Relaxed point defects in Mg3MoO6 (R3)

Each is one defect in a periodic cell, named by the atoms that it adds and removes. Nearby atoms may have rearranged, and its site needn't be the most stable one. Unless it was free, the lattice is the bulk crystal's, which may come from another functional.

One interstitial Na atom (Mg21Mo7NaO42, net moment 1 μB), relaxed in r2SCAN with the lattice free:
71
Lattice="5.1458 5.9231 4.6725 7.6957 -1.471 -4.6598 -2.5722 7.4179 -4.6909" pbc="T T T"
Mg 5.117 2.971 -6.585
Mg 5.109 5.943 -6.349
O 8.67 8.923 -5.582
O 6.086 4.366 -5.462
O 5.812 7.599 -5.475
O 5.806 1.451 -5.431
O 3.447 3.135 -5.397
O 8.398 5.729 -5.449
O 3.365 5.774 -5.354
O 0.667 7.599 -5.44
Mg 7.654 7.417 -4.652
Mg 2.512 7.46 -4.678
Mg 5.105 3.027 -4.206
Mo 2.538 4.514 -4.19
Mo 7.715 4.453 -4.119
Mo 5.108 8.884 -4.12
O 6.925 5.884 -3.255
O 9.775 10.357 -3.27
O 6.697 -0.14 -3.227
O 1.655 3.114 -3.227
O 9.294 4.337 -3.182
O 1.858 5.957 -3.188
O -0.95 7.582 -3.186
O 4.114 7.591 -3.216
O 9.257 7.61 -3.171
O 6.641 8.586 -3.199
O 1.584 8.784 -3.224
O 4.444 10.407 -3.238
O 4.447 1.5 -3.107
O 6.788 3.146 -3.129
O 4.126 4.335 -3.086
Na 7.683 10.415 -2.522
Mg 2.524 10.472 -2.533
Mg 2.548 1.527 -2.261
Mg -0.02 5.887 -2.345
Mg 5.065 5.953 -2.28
Mg 10.199 5.983 -2.294
Mg 7.651 1.484 -2.25
Mg -0.021 2.979 -1.673
Mg 10.21 3.017 -1.706
Mg 2.51 7.399 -1.737
Mg 5.141 11.872 -1.701
Mg 7.665 7.483 -1.645
Mg 5.091 3.001 -1.518
O 3.29 11.723 -0.995
O 6.169 1.52 -0.757
O 0.701 4.625 -0.755
O 10.946 4.676 -0.758
O 3.593 6.028 -0.769
O 8.734 6.001 -0.783
O 5.866 7.257 -0.758
O 3.328 9.033 -0.82
O 1.029 1.533 -0.748
O 3.305 2.775 -0.733
O 8.473 2.777 -0.728
O 5.824 4.659 -0.745
O 6.19 10.425 -0.701
Mg 2.572 4.475 -0.051
Mg 7.659 4.47 -0.03
Mg 12.806 4.451 -0.007
Mg 5.139 8.94 0.118
Mo 2.53 10.372 0.193
Mo 5.105 6.005 0.549
Mo 2.503 1.494 0.572
Mo 10.201 5.951 0.563
O 4.117 4.648 1.412
O 1.828 2.978 1.462
O 9.177 4.773 1.466
O 6.697 5.846 1.465
O 4.402 7.429 1.515
O 4.203 10.186 1.51
